Relaxed structures from a DFT study of these cases:
- the reaction Si* + F* + HCOOH(g) → Si(HCOO)* + HF(g) at a top Si atom (originally bonded to 3 O and 1 F) on α-cristobalite SiO2(101) with 4.9 F per nm²
- a top Si atom (originally bonded to 3 O and 1 F) carrying 1 HCOO (the surface has 1 F fewer) on α-cristobalite SiO2(101) with 4.9 F per nm²

They can include metastable forms and reference structures, such as a clean host or a free molecule. Learned potentials proposed many of the starting structures, and made any amorphous part.

A slab (CF7H9O58Si32), relaxed in r2SCAN+rVV10 with the first 40 atoms held:
107
Lattice="12.8567 0 0 -2.0524 12.6918 0 0 0 27.5" pbc="T T F"
H 7.08 2.814 6
H 3.353 5.987 6
H -0.375 9.16 6
H 8.755 12.333 6
H 1.73 0.184 6.474
H 10.859 3.357 6.474
H 7.132 6.53 6.474
H 3.405 9.703 6.474
O 5.86 1.102 7.332
O 2.133 4.275 7.332
O 11.262 7.448 7.332
O 7.535 10.621 7.332
Si 6.589 2.542 7.355
Si 2.862 5.715 7.355
Si -0.866 8.888 7.355
Si 8.264 12.061 7.355
Si 2.254 0.295 7.843
O 9.267 0.518 7.773
Si 11.383 3.467 7.843
O 5.539 3.691 7.773
Si 7.656 6.64 7.843
O 1.812 6.864 7.773
Si 3.929 9.813 7.843
O 10.941 10.037 7.773
O 0 2.816 7.898
O 9.129 5.989 7.898
O 5.402 9.162 7.898
O 1.675 12.335 7.898
Si 5.232 0.017 8.345
O 2.383 1.84 8.29
Si 1.505 3.19 8.345
O 11.512 5.013 8.29
Si 10.634 6.363 8.345
O 7.785 8.186 8.29
Si 6.907 9.536 8.345
O 4.058 11.358 8.29
O 7.806 2.577 8.414
O 4.078 5.75 8.414
O 0.351 8.923 8.414
O 9.481 12.096 8.414
Si 9.105 1.719 8.845
Si 5.376 4.892 8.846
Si 1.649 8.064 8.846
Si 10.779 11.238 8.844
O 10.407 2.675 8.866
O 6.681 5.846 8.865
O 2.952 9.02 8.865
O -0.775 12.193 8.865
O 5.262 0.646 9.833
O 1.529 3.828 9.827
O 10.666 6.993 9.833
O 6.936 10.164 9.834
O 8.912 1.126 10.332
O 5.174 4.3 10.332
O 1.449 7.471 10.332
O 10.578 10.644 10.33
Si 4.7 0.384 11.323
O 0.224 2.131 11.319
Si 0.974 3.563 11.317
O 9.359 5.3 11.325
Si 10.11 6.731 11.324
O 5.633 8.463 11.326
Si 6.378 9.896 11.324
O 1.898 11.644 11.325
O 3.662 1.549 11.725
O -0.066 4.725 11.726
O 9.072 7.899 11.724
O 5.338 11.062 11.727
Si 9.512 1.289 11.826
Si 5.783 4.455 11.823
Si 2.056 7.632 11.824
Si -1.671 10.807 11.819
O 10.982 0.63 11.917
O 7.255 3.797 11.889
O 3.524 6.969 11.897
O -0.204 10.14 11.899
O 9.657 2.845 12.232
O 5.927 6.01 12.237
O 2.204 9.189 12.227
O -1.519 12.365 12.22
Si 12.496 1.005 12.31
Si 8.76 4.177 12.31
Si 5.032 7.343 12.316
Si 1.305 10.518 12.311
O 5.914 0.418 12.386
O 2.193 3.601 12.368
O 11.319 6.769 12.391
O 7.59 9.938 12.388
O 8.52 0.523 12.834
Si 3.492 2.75 12.792
O 4.807 3.674 12.837
Si -0.229 5.922 12.799
O 1.065 6.873 12.839
Si 8.901 9.096 12.794
O 10.195 10.051 12.837
Si 5.17 12.265 12.791
F 12.564 1.56 13.782
F 8.796 4.732 13.78
F 5.077 7.91 13.781
F 1.345 11.074 13.781
F -0.44 5.32 14.229
F 8.699 8.499 14.227
F 4.965 11.675 14.229
O 3.254 2.024 14.254
C 2.963 2.764 15.353
O 2.904 3.957 15.356
H 2.795 2.113 16.219

A slab (CF7H9O58Si32), relaxed in r2SCAN+rVV10 with the first 40 atoms held:
107
Lattice="12.8567 0 0 -2.0524 12.6918 0 0 0 27.5" pbc="T T F"
H 7.08 2.814 6
H 3.353 5.987 6
H -0.375 9.16 6
H 8.755 12.333 6
H 1.73 0.184 6.474
H 10.859 3.357 6.474
H 7.132 6.53 6.474
H 3.405 9.703 6.474
O 5.86 1.102 7.332
O 2.133 4.275 7.332
O 11.262 7.448 7.332
O 7.535 10.621 7.332
Si 6.589 2.542 7.355
Si 2.862 5.715 7.355
Si -0.866 8.888 7.355
Si 8.264 12.061 7.355
Si 2.254 0.295 7.843
O 9.267 0.518 7.773
Si 11.383 3.467 7.843
O 5.539 3.691 7.773
Si 7.656 6.64 7.843
O 1.812 6.864 7.773
Si 3.929 9.813 7.843
O 10.941 10.037 7.773
O 0 2.816 7.898
O 9.129 5.989 7.898
O 5.402 9.162 7.898
O 1.675 12.335 7.898
Si 5.232 0.017 8.345
O 2.383 1.84 8.29
Si 1.505 3.19 8.345
O 11.512 5.013 8.29
Si 10.634 6.363 8.345
O 7.785 8.186 8.29
Si 6.907 9.536 8.345
O 4.058 11.358 8.29
O 7.806 2.577 8.414
O 4.078 5.75 8.414
O 0.351 8.923 8.414
O 9.481 12.096 8.414
Si 9.104 1.719 8.844
Si 5.375 4.891 8.847
Si 1.649 8.065 8.846
Si 10.779 11.238 8.846
O 10.408 2.674 8.866
O 6.68 5.846 8.866
O 2.953 9.02 8.865
O -0.774 12.193 8.865
O 5.267 0.657 9.829
O 1.53 3.824 9.829
O 10.666 6.992 9.833
O 6.936 10.161 9.835
O 8.902 1.124 10.329
O 5.171 4.295 10.333
O 1.449 7.477 10.334
O 10.583 10.645 10.333
Si 4.713 0.364 11.313
O 0.255 2.11 11.329
Si 0.991 3.548 11.324
O 9.379 5.278 11.32
Si 10.117 6.715 11.324
O 5.664 8.433 11.323
Si 6.393 9.875 11.327
O 1.932 11.614 11.287
O -0.055 4.701 11.741
O 9.071 7.871 11.736
O 5.339 11.024 11.744
Si 9.52 1.274 11.816
O 3.662 1.502 11.753
Si 5.786 4.431 11.823
Si 2.061 7.625 11.825
Si -1.664 10.799 11.824
O 10.992 0.618 11.875
O 7.263 3.783 11.873
O 3.532 6.966 11.885
O -0.19 10.144 11.892
O 9.66 2.826 12.239
O 2.206 9.178 12.248
O -1.521 12.351 12.242
Si 12.495 0.994 12.313
Si 8.767 4.16 12.305
O 5.919 5.981 12.255
Si 5.041 7.326 12.314
Si 1.321 10.517 12.296
O 5.928 0.398 12.378
O 2.223 3.597 12.361
O 11.333 6.757 12.383
O 7.609 9.927 12.384
O 8.537 0.492 12.825
Si 3.494 2.719 12.811
O 4.826 3.628 12.837
Si -0.221 5.908 12.803
O 1.08 6.851 12.837
Si 8.912 9.076 12.8
O 10.214 10.019 12.834
Si 5.184 12.242 12.791
F 1.374 11.125 13.748
F 12.513 1.557 13.778
F 8.789 4.725 13.771
F 5.074 7.9 13.776
F -0.434 5.324 14.239
F 8.702 8.489 14.235
F 4.96 11.682 14.238
O 3.161 2.168 14.305
H 4.827 1.017 14.72
C 3.87 1.357 15.146
O 3.467 1.063 16.221
